Relaxed structures from a DFT study of BO adsorbed on Si-terminated PtSi(011) (axes b < a < c)

They can include metastable forms and reference structures, such as a clean host or a free molecule. Learned potentials proposed many of the starting structures, and made any amorphous part.

A slab (BOPt48Si48), relaxed in rev-vdW-DF2 with the first 48 atoms held:
98
Lattice="13.2958 0 0 -5.9615 11.8844 0 0 0 25" pbc="T T F"
Si 6.135 1.099 6
Si 12.101 1.52 6
Si 1.321 4.07 6
Si 7.286 4.491 6
Si -3.494 7.041 6
Si 2.472 7.462 6
Si 4.988 10.012 6
Si -2.342 10.433 6
Pt 3.877 0.831 6.859
Pt 8.06 2.352 6.859
Pt -0.938 3.802 6.859
Pt 3.245 5.323 6.859
Pt 7.544 6.773 6.859
Pt -1.569 8.294 6.859
Pt 2.729 9.744 6.859
Pt 6.912 11.265 6.859
Pt 10.164 0.376 7.21
Pt 1.167 1.826 7.21
Pt 5.35 3.347 7.21
Pt 9.648 4.797 7.21
Pt 0.535 6.318 7.21
Pt 4.834 7.768 7.21
Pt -4.279 9.289 7.21
Pt 0.019 10.739 7.21
Si 7.906 0.108 8.069
Si 10.422 2.658 8.069
Si 3.091 3.079 8.069
Si 5.607 5.629 8.069
Si -1.723 6.051 8.069
Si 0.793 8.601 8.069
Si 6.758 9.022 8.069
Si -4.021 11.572 8.069
Si 4.608 0.151 9.099
Si 7.124 2.701 9.099
Si -0.206 3.122 9.099
Si 2.31 5.672 9.099
Si 8.275 6.093 9.099
Si -2.505 8.643 9.099
Si 3.461 9.065 9.099
Si 5.977 11.615 9.099
Pt 0.567 0.984 9.958
Pt 4.866 2.433 9.958
Pt 9.049 3.955 9.958
Pt 0.051 5.405 9.958
Pt 4.234 6.926 9.958
Pt 8.533 8.376 9.958
Pt -0.58 9.897 9.958
Pt 3.719 11.347 9.958
Pt 6.973 0.472 10.29
Pt 11.17 1.971 10.26
Pt 2.135 3.451 10.297
Pt 6.355 4.946 10.253
Pt -2.67 6.409 10.277
Pt 1.549 7.908 10.258
Pt 5.809 9.389 10.265
Pt -3.264 10.88 10.26
Si 2.816 1.299 11.098
Si -1.949 4.264 11.124
Si 4.1 4.659 11.113
Si 6.519 7.245 11.121
Si -0.671 7.568 11.131
Si 1.722 10.202 11.131
Si 7.802 10.552 11.12
Si 8.937 1.647 11.231
Si 5.565 1.559 12.174
Si -0.408 1.222 12.298
Si 8.13 4.185 12.255
Si 0.771 4.601 12.296
Si 3.261 7.159 12.312
Si 9.233 7.57 12.298
Si -1.565 10.114 12.286
Si 4.397 10.562 12.29
Pt 5.826 3.915 12.932
Pt 10.534 0.994 13.037
Pt 0.951 6.91 13.046
Pt 5.241 8.369 13.04
Pt -3.889 9.882 13.024
Pt 0.414 11.317 13.026
Pt 1.556 2.403 13.149
Pt 10.065 5.382 13.075
Pt 3.564 0.418 13.157
Pt -1.18 3.403 13.211
Pt 7.277 6.359 13.188
Pt -1.764 7.824 13.217
Pt 2.462 9.347 13.222
Pt 6.698 10.811 13.197
Pt 3.093 4.856 13.27
Pt 7.82 1.903 13.594
Si 3.875 2.688 14.069
Si 1.294 0.13 14.185
Si 9.856 3.157 14.188
Si -0.935 5.691 14.206
Si 5.011 6.122 14.168
Si 7.507 8.657 14.174
Si 0.175 9.079 14.16
Si 2.729 11.613 14.266
B 6.157 2.593 14.627
O 5.05 2.371 15.351

A slab (BOPt48Si48), relaxed in rev-vdW-DF2 with the first 48 atoms held:
98
Lattice="13.2958 0 0 -5.9615 11.8844 0 0 0 25" pbc="T T F"
Si 6.135 1.099 6
Si 12.101 1.52 6
Si 1.321 4.07 6
Si 7.286 4.491 6
Si -3.494 7.041 6
Si 2.472 7.462 6
Si 4.988 10.012 6
Si -2.342 10.433 6
Pt 3.877 0.831 6.859
Pt 8.06 2.352 6.859
Pt -0.938 3.802 6.859
Pt 3.245 5.323 6.859
Pt 7.544 6.773 6.859
Pt -1.569 8.294 6.859
Pt 2.729 9.744 6.859
Pt 6.912 11.265 6.859
Pt 10.164 0.376 7.21
Pt 1.167 1.826 7.21
Pt 5.35 3.347 7.21
Pt 9.648 4.797 7.21
Pt 0.535 6.318 7.21
Pt 4.834 7.768 7.21
Pt -4.279 9.289 7.21
Pt 0.019 10.739 7.21
Si 7.906 0.108 8.069
Si 10.422 2.658 8.069
Si 3.091 3.079 8.069
Si 5.607 5.629 8.069
Si -1.723 6.051 8.069
Si 0.793 8.601 8.069
Si 6.758 9.022 8.069
Si -4.021 11.572 8.069
Si 4.608 0.151 9.099
Si 7.124 2.701 9.099
Si -0.206 3.122 9.099
Si 2.31 5.672 9.099
Si 8.275 6.093 9.099
Si -2.505 8.643 9.099
Si 3.461 9.065 9.099
Si 5.977 11.615 9.099
Pt 0.567 0.984 9.958
Pt 4.866 2.433 9.958
Pt 9.049 3.955 9.958
Pt 0.051 5.405 9.958
Pt 4.234 6.926 9.958
Pt 8.533 8.376 9.958
Pt -0.58 9.897 9.958
Pt 3.719 11.347 9.958
Pt 6.955 0.472 10.261
Pt 11.168 1.949 10.258
Pt 2.143 3.44 10.257
Pt 6.361 4.937 10.257
Pt -2.699 6.42 10.281
Pt 1.543 7.898 10.29
Pt 5.808 9.389 10.268
Pt -3.268 10.885 10.268
Si -1.95 4.263 11.038
Si 2.849 1.3 11.118
Si 8.932 1.642 11.141
Si 4.134 4.609 11.127
Si 6.509 7.24 11.117
Si -0.694 7.601 11.106
Si 1.703 10.213 11.126
Si 7.798 10.55 11.122
Si -0.428 1.206 12.261
Si 5.541 1.667 12.292
Si 8.061 4.187 12.312
Si 0.746 4.608 12.276
Si 3.23 7.169 12.299
Si 9.212 7.615 12.269
Si -1.553 10.179 12.283
Si 4.378 10.551 12.294
Pt 1.543 2.426 13.038
Pt 10.042 5.438 13.038
Pt 5.222 8.373 13.04
Pt -3.888 9.909 13.046
Pt 0.422 11.387 13.044
Pt 10.542 0.964 13.066
Pt -1.242 3.393 13.106
Pt 5.732 3.964 13.061
Pt 3.584 0.44 13.202
Pt 3.033 4.876 13.215
Pt 7.265 6.379 13.192
Pt 0.907 6.893 13.15
Pt -1.767 7.911 13.197
Pt 2.419 9.325 13.208
Pt 6.695 10.817 13.204
Pt 7.846 1.926 13.275
Si -1.007 5.742 14.063
Si 1.302 0.171 14.164
Si 3.815 2.721 14.171
Si 4.983 6.129 14.163
Si 7.498 8.67 14.165
Si 0.151 9.138 14.191
Si 2.671 11.611 14.186
Si 9.79 3.002 14.252
B 10.593 4.638 14.98
O -1.646 5.232 15.61

A slab (BOPt48Si48), relaxed in rev-vdW-DF2 with the first 48 atoms held:
98
Lattice="13.2958 0 0 -5.9615 11.8844 0 0 0 25" pbc="T T F"
Si 6.135 1.099 6
Si 12.101 1.52 6
Si 1.321 4.07 6
Si 7.286 4.491 6
Si -3.494 7.041 6
Si 2.472 7.462 6
Si 4.988 10.012 6
Si -2.342 10.433 6
Pt 3.877 0.831 6.859
Pt 8.06 2.352 6.859
Pt -0.938 3.802 6.859
Pt 3.245 5.323 6.859
Pt 7.544 6.773 6.859
Pt -1.569 8.294 6.859
Pt 2.729 9.744 6.859
Pt 6.912 11.265 6.859
Pt 10.164 0.376 7.21
Pt 1.167 1.826 7.21
Pt 5.35 3.347 7.21
Pt 9.648 4.797 7.21
Pt 0.535 6.318 7.21
Pt 4.834 7.768 7.21
Pt -4.279 9.289 7.21
Pt 0.019 10.739 7.21
Si 7.906 0.108 8.069
Si 10.422 2.658 8.069
Si 3.091 3.079 8.069
Si 5.607 5.629 8.069
Si -1.723 6.051 8.069
Si 0.793 8.601 8.069
Si 6.758 9.022 8.069
Si -4.021 11.572 8.069
Si 4.608 0.151 9.099
Si 7.124 2.701 9.099
Si -0.206 3.122 9.099
Si 2.31 5.672 9.099
Si 8.275 6.093 9.099
Si -2.505 8.643 9.099
Si 3.461 9.065 9.099
Si 5.977 11.615 9.099
Pt 0.567 0.984 9.958
Pt 4.866 2.433 9.958
Pt 9.049 3.955 9.958
Pt 0.051 5.405 9.958
Pt 4.234 6.926 9.958
Pt 8.533 8.376 9.958
Pt -0.58 9.897 9.958
Pt 3.719 11.347 9.958
Pt 6.951 0.471 10.263
Pt 11.184 1.962 10.27
Pt 2.136 3.445 10.265
Pt 6.357 4.943 10.261
Pt -2.675 6.417 10.268
Pt 1.546 7.913 10.265
Pt 5.803 9.389 10.265
Pt -3.271 10.886 10.269
Si 2.839 1.304 11.118
Si 8.946 1.633 11.097
Si -1.954 4.271 11.11
Si 4.127 4.613 11.12
Si 6.507 7.246 11.122
Si -0.685 7.586 11.124
Si 1.697 10.214 11.121
Si 7.791 10.557 11.12
Si -0.463 1.242 12.282
Si 5.511 1.653 12.279
Si 8.029 4.208 12.29
Si 0.717 4.632 12.289
Si 3.227 7.178 12.291
Si 9.192 7.597 12.282
Si -1.596 10.143 12.291
Si 4.368 10.574 12.296
Pt 1.525 2.436 13.041
Pt 10.021 5.402 13.028
Pt 5.206 8.386 13.047
Pt -3.925 9.909 13.047
Pt 0.38 11.35 13.033
Pt 10.513 0.99 13.105
Pt 5.715 3.958 13.054
Pt 0.903 6.939 13.052
Pt 3.56 0.435 13.201
Pt 7.823 1.899 13.167
Pt -1.229 3.422 13.218
Pt 3.017 4.878 13.198
Pt 7.237 6.38 13.206
Pt -1.806 7.849 13.199
Pt 2.417 9.35 13.208
Pt 6.673 10.84 13.197
Si 9.782 3.158 14.087
Si 1.28 0.187 14.166
Si 3.799 2.724 14.161
Si -1.005 5.702 14.153
Si 4.955 6.121 14.163
Si 7.471 8.68 14.154
Si 0.135 9.095 14.172
Si 2.648 11.638 14.155
B 9.288 3.427 15.979
O 8.974 3.591 17.141

A slab (BOPt48Si48), relaxed in rev-vdW-DF2 with the first 48 atoms held:
98
Lattice="13.2958 0 0 -5.9615 11.8844 0 0 0 25" pbc="T T F"
Si 6.135 1.099 6
Si 12.101 1.52 6
Si 1.321 4.07 6
Si 7.286 4.491 6
Si -3.494 7.041 6
Si 2.472 7.462 6
Si 4.988 10.012 6
Si -2.342 10.433 6
Pt 3.877 0.831 6.859
Pt 8.06 2.352 6.859
Pt -0.938 3.802 6.859
Pt 3.245 5.323 6.859
Pt 7.544 6.773 6.859
Pt -1.569 8.294 6.859
Pt 2.729 9.744 6.859
Pt 6.912 11.265 6.859
Pt 10.164 0.376 7.21
Pt 1.167 1.826 7.21
Pt 5.35 3.347 7.21
Pt 9.648 4.797 7.21
Pt 0.535 6.318 7.21
Pt 4.834 7.768 7.21
Pt -4.279 9.289 7.21
Pt 0.019 10.739 7.21
Si 7.906 0.108 8.069
Si 10.422 2.658 8.069
Si 3.091 3.079 8.069
Si 5.607 5.629 8.069
Si -1.723 6.051 8.069
Si 0.793 8.601 8.069
Si 6.758 9.022 8.069
Si -4.021 11.572 8.069
Si 4.608 0.151 9.099
Si 7.124 2.701 9.099
Si -0.206 3.122 9.099
Si 2.31 5.672 9.099
Si 8.275 6.093 9.099
Si -2.505 8.643 9.099
Si 3.461 9.065 9.099
Si 5.977 11.615 9.099
Pt 0.567 0.984 9.958
Pt 4.866 2.433 9.958
Pt 9.049 3.955 9.958
Pt 0.051 5.405 9.958
Pt 4.234 6.926 9.958
Pt 8.533 8.376 9.958
Pt -0.58 9.897 9.958
Pt 3.719 11.347 9.958
Pt 6.952 0.472 10.262
Pt 11.168 1.974 10.257
Pt 2.133 3.433 10.294
Pt 6.359 4.941 10.261
Pt -2.68 6.413 10.255
Pt 1.549 7.917 10.27
Pt 5.795 9.374 10.265
Pt -3.252 10.856 10.27
Si 7.783 10.585 11.047
Si 2.855 1.292 11.11
Si 8.936 1.646 11.114
Si -1.974 4.275 11.122
Si 4.128 4.617 11.132
Si 6.511 7.231 11.123
Si -0.685 7.577 11.117
Si 1.694 10.216 11.123
Si -0.45 1.254 12.273
Si 5.537 1.683 12.294
Si 8.056 4.215 12.292
Si 0.715 4.626 12.302
Si 3.234 7.162 12.297
Si 9.214 7.591 12.293
Si -1.573 10.161 12.261
Si 4.356 10.559 12.269
Pt 10.522 0.994 13.031
Pt 5.744 3.993 13.05
Pt 0.905 6.94 13.045
Pt 0.392 11.367 13.031
Pt 1.51 2.437 13.121
Pt 10.022 5.416 13.063
Pt 5.196 8.365 13.087
Pt -3.897 9.943 13.053
Pt 6.651 10.843 13.097
Pt 3.585 0.465 13.198
Pt 7.831 1.915 13.195
Pt -1.249 3.419 13.208
Pt 3.013 4.87 13.212
Pt -1.79 7.864 13.192
Pt 2.428 9.348 13.21
Pt 7.251 6.404 13.256
Si 7.417 8.677 14.078
Si 1.296 0.254 14.22
Si 3.837 2.738 14.174
Si 9.77 3.142 14.171
Si -0.998 5.711 14.175
Si 4.942 6.102 14.2
Si 0.145 9.113 14.157
Si 2.661 11.645 14.158
B -4.726 10.33 15.005
O 7.961 9.283 15.623
